Relaxed surfaces of Ni2GaSi3 (C2221)

Miller indices refer to the conventional cell with roughly a = 5.5 Å, b = 10.5 Å, c = 5.5 Å. A slab's termination, or an adsorbate's site, needn't be the most stable one. Unless it was free, the lattice is the bulk crystal's, which may come from another functional.

A (021) slab (6 Ga, 12 Ni and 18 Si atoms), relaxed in r2SCAN with the first 12 atoms held:
36
Lattice="5.4726 0 0 -2.7363 7.5547 0 0 0 24.1247" pbc="T T F"
Si -0.847 3.391 10.763
Ni 2.736 1.962 11.028
Si 1.331 0 11.106
Ga 4.076 0 11.106
Ni 0 5.592 11.183
Si 1.89 4.163 11.449
Si -1.89 5.396 12.623
Ni 0 3.935 12.922
Ga 1.396 1.979 12.992
Si 4.141 1.979 12.992
Ni 0 0.023 13.063
Si 0.847 6.118 13.362
Ga 1.493 3.65 7.145
Si 1.442 7.384 7.163
Si 4.104 3.679 7.304
Ni 0.063 5.64 7.293
Ni -0.022 1.735 7.426
Si 1.755 0.245 7.603
Si 3.582 1.579 8.795
Ni -0.005 0.019 9.198
Ga -1.356 5.604 9.15
Si 1.411 5.597 9.19
Ni 2.724 3.663 9.346
Si 0.864 2.197 9.522
Si -0.856 7.297 14.6
Ni 2.724 5.885 14.752
Ni 2.765 1.943 14.897
Ga -1.403 3.936 14.904
Si 1.366 3.935 14.944
Si 4.599 0.423 15.28
Si 1.002 1.797 16.455
Ni 2.709 0.262 16.692
Ni 0.003 3.894 16.798
Si -1.314 5.878 16.756
Ga 1.504 5.838 16.948
Si 4.083 2.11 16.959

A (111) slab (6 Ga, 12 Ni and 18 Si atoms), relaxed in r2SCAN with the first 12 atoms held:
36
Lattice="5.887 0 0 -2.5437 7.3064 0 0 0 23.9689" pbc="T T F"
Si 3.989 1.138 10.623
Si 3.202 3.406 10.617
Si 0.619 1.265 11.545
Si -0.619 4.875 11.496
Si 1.898 5.774 11.733
Ni 1.24 3.501 12.008
Ni -0.023 7.158 12.011
Ni 4.647 0.592 12.847
Ni 3.367 4.242 12.843
Si 2.685 1.961 13.109
Ga -1.895 6.487 13.315
Ga -0.649 2.866 13.352
Si -1.715 5.225 7.041
Si -0.02 0.283 7.079
Si 1.844 1.618 7.804
Si 0.588 5.366 7.841
Ni 2.51 3.94 8.183
Ni 3.806 0.293 8.28
Si 4.26 2.498 8.415
Ni -1.286 4.651 9.314
Ni -0.006 1.029 9.351
Si 2.703 6.048 9.358
Ga 0.707 3.306 9.619
Ga -0.607 6.956 9.655
Si 1.486 4.356 14.209
Si 0.699 6.636 14.203
Si 5.371 0.831 15.174
Si 4.002 4.482 15.158
Si 1.871 1.676 15.434
Ni 0.005 3.129 15.604
Ni -1.216 6.695 15.593
Ni 3.497 0.184 16.322
Ni 2.168 3.839 16.355
Si 0.317 5.241 16.457
Ga 4.021 2.44 16.89
Ga 2.811 6.086 16.917

A (120) slab (12 Ga, 24 Ni and 36 Si atoms), relaxed in r2SCAN:
72
Lattice="5.4685 0 0 0 15.1154 0 0 0 24.1617" pbc="T T F"
Ga 2.835 1.281 7.18
Si 0.045 5.103 7.202
Ga 0.138 8.822 7.175
Si 5.446 12.631 7.173
Si 5.436 1.282 7.33
Ni 4.145 6.864 7.316
Ni 1.362 14.427 7.324
Si 2.791 8.83 7.377
Ni 4.071 10.791 7.436
Ni 1.328 3.212 7.45
Si 3.089 4.718 7.61
Si 2.38 12.349 7.649
Si 4.931 3.368 8.821
Si 0.486 10.951 8.842
Ni 1.344 4.917 9.235
Si 0.001 6.919 9.196
Ga 2.706 6.871 9.189
Ni 4.116 12.471 9.25
Si 2.748 14.438 9.199
Ga 5.445 14.476 9.205
Ni 4.067 1.286 9.385
Ni 1.355 8.842 9.37
Si 3.247 10.259 9.522
Si 2.213 2.743 9.55
Si 0.509 1.555 10.798
Si 4.945 9.065 10.753
Ni 4.101 3.004 11.045
Ni 1.368 10.564 11.026
Ga 5.45 4.974 11.145
Si 5.466 12.53 11.139
Si 2.721 4.91 11.164
Ni 4.071 6.911 11.198
Ga 2.73 12.496 11.174
Ni 1.364 14.469 11.199
Si 3.236 0.774 11.491
Si 2.208 8.37 11.509
Si 0.502 7.151 12.67
Si 4.942 14.671 12.653
Ni 1.337 1.014 12.963
Ga 2.716 2.952 13.017
Si 5.456 3.016 12.997
Ni 4.098 8.572 12.963
Si 2.732 10.511 13.023
Ga 5.464 10.545 12.988
Ni 1.366 4.921 13.116
Ni 4.102 12.477 13.135
Si 3.243 6.37 13.364
Si 2.211 13.976 13.409
Si 4.947 5.182 14.612
Si 0.513 12.782 14.64
Ni 1.332 6.64 14.776
Ni 4.089 14.199 14.792
Ni 4.078 3.008 14.927
Ni 1.382 10.569 14.912
Si 2.735 1.007 14.965
Ga 5.441 1.055 14.973
Si 0.014 8.603 14.963
Ga 2.71 8.564 14.956
Si 2.197 4.558 15.341
Si 3.22 12.09 15.32
Si 5.115 10.692 16.513
Si 0.355 3.208 16.552
Ni 4.062 4.713 16.711
Ni 1.336 12.25 16.726
Ni 1.411 1.061 16.846
Si 2.702 6.643 16.831
Ni 4.096 8.614 16.838
Si 0.057 14.211 16.785
Si 2.779 2.822 16.96
Ga 0.101 6.644 16.982
Si 2.712 10.41 16.989
Ga 2.872 14.219 16.987

A (110) slab (6 Ga, 12 Ni and 18 Si atoms), relaxed in r2SCAN:
36
Lattice="5.4685 0 0 0 5.887 0 0 0 27.576" pbc="T T F"
Si 2.441 3.836 7.067
Ni 4.034 2.243 7.357
Ga 0.15 0.46 7.609
Si 2.723 0.422 7.727
Si 0.522 3.109 8.327
Ni 4.187 4.52 8.354
Si 3.174 2.615 9.398
Ni 1.338 1.201 9.647
Si 0.002 5.233 10.13
Ga 2.733 5.206 10.141
Ni 1.335 3.345 10.705
Si 4.923 1.861 10.866
Si 2.19 1.441 11.836
Ni 4.055 5.852 12.034
Ga 5.434 3.98 12.538
Si 2.693 3.947 12.615
Ni 4.066 2.097 13.139
Si 0.477 0.664 13.334
Si 3.211 0.136 14.242
Ni 1.332 4.59 14.437
Ga 2.699 2.706 15.038
Si 5.427 2.74 14.961
Ni 1.32 0.834 15.542
Si 4.924 5.246 15.74
Si 2.189 4.826 16.71
Ni 4.07 3.341 16.871
Si 2.736 1.454 17.446
Ga 5.467 1.48 17.435
Ni 4.072 5.485 17.929
Si 0.439 4.072 18.178
Ni 1.453 2.167 19.222
Si 3.257 3.578 19.249
Si 5.458 0.378 19.849
Ga 2.884 0.34 19.967
Ni 1.3 4.444 20.219
Si 5.176 2.851 20.509

A (131) slab (8 Ga, 16 Ni and 24 Si atoms), relaxed in r2SCAN with the first 24 atoms held:
48
Lattice="7.7365 0 0 -1.9297 7.7998 0 0 0 23.3396" pbc="T T F"
Si 0.967 1.297 9.575
Si -0.936 5.055 9.727
Si 2.88 5.016 9.762
Ni 2.905 2.661 9.995
Ni 6.773 2.655 9.988
Si 3.637 0.431 10.402
Si 6.038 0.426 10.407
Ni 0.972 5.972 10.786
Ni 4.84 5.978 10.793
Ga 4.859 3.612 11.024
Ga 0.951 3.582 11.05
Si -0.958 7.311 11.179
Si 2.902 6.22 12.16
Si 6.746 2.139 12.347
Si 2.929 2.178 12.312
Ni 0.972 7.577 12.573
Ni 4.84 7.583 12.58
Si 0.237 5.348 12.992
Si 5.573 5.354 12.987
Ni 0.969 3.101 13.379
Ni 4.838 3.094 13.371
Ga 0.988 0.734 13.609
Ga 4.816 0.705 13.635
Si 2.908 4.434 13.765
Si 4.848 4.286 7.079
Si 0.972 0.043 7.327
Si 4.831 0.027 7.323
Ni 2.951 5.445 7.498
Ni -1.002 5.452 7.48
Si -0.293 3.291 7.783
Si 2.225 3.292 7.777
Ni 2.906 1.07 8.186
Ni 6.762 1.064 8.177
Si 4.833 2.344 8.43
Ga 0.978 6.439 8.36
Ga 4.84 6.497 8.443
Si 6.768 3.406 14.913
Si 0.953 7.13 15.017
Si 4.843 7.119 14.968
Ni 0.974 4.726 15.134
Ni 4.831 4.752 15.125
Si 1.651 2.523 15.635
Si 4.164 2.532 15.621
Ni 0.936 0.343 15.907
Ni 4.848 0.344 15.934
Ga -0.957 5.755 16.128
Ga 2.89 5.732 16.158
Si 6.757 1.467 16.298

A (011) slab (10 Ga, 20 Ni and 30 Si atoms), relaxed in r2SCAN:
60
Lattice="5.4726 0 0 0 11.7721 0 0 0 25.1895" pbc="T T F"
Si 1.132 0.165 7.13
Si 4.351 6.245 7.091
Ni 2.767 1.725 7.398
Ni 2.643 7.672 7.399
Ga 4.29 3.615 7.543
Ga 4.241 9.378 7.634
Si 1.292 9.466 7.745
Si 1.39 3.46 7.829
Si 4.665 0.845 8.371
Ni 2.669 5.349 8.357
Si 0.807 6.787 8.38
Ni 2.859 11.218 8.398
Si 1.799 1.397 9.403
Si 3.638 7.217 9.432
Ni 5.391 2.773 9.661
Ni 5.471 8.661 9.684
Si 4.038 4.663 10.137
Ga 1.318 4.628 10.181
Ga 1.41 10.537 10.151
Si 4.16 10.515 10.197
Ni 5.445 0.629 10.729
Ni 0.025 6.522 10.741
Si 3.547 2.109 10.894
Si 1.891 7.943 10.921
Si 0.834 2.535 11.845
Si 4.606 8.477 11.843
Ni 2.731 4.018 12.051
Ni 2.703 9.898 12.062
Si 1.295 0 12.595
Ga 4.059 0 12.595
Si 1.407 5.886 12.595
Ga 4.14 5.886 12.595
Ni 2.703 1.874 13.127
Ni 2.731 7.754 13.138
Si 4.606 3.295 13.346
Si 0.834 9.237 13.345
Si 1.891 3.829 14.269
Si 3.547 9.663 14.295
Ni 0.025 5.25 14.448
Ni 5.445 11.143 14.461
Ga 1.41 1.235 15.039
Si 4.16 1.257 14.992
Ga 1.318 7.144 15.008
Si 4.038 7.109 15.052
Ni 5.471 3.111 15.506
Ni 5.391 8.999 15.528
Si 3.638 4.556 15.757
Si 1.799 10.375 15.786
Ni 2.859 0.555 16.791
Si 0.807 4.985 16.81
Ni 2.669 6.423 16.833
Si 4.665 10.927 16.818
Si 1.292 2.306 17.444
Si 1.39 8.312 17.36
Ga 4.241 2.394 17.556
Ga 4.29 8.157 17.647
Ni 2.643 4.1 17.79
Ni 2.767 10.047 17.791
Si 4.351 5.527 18.099
Si 1.132 11.607 18.059
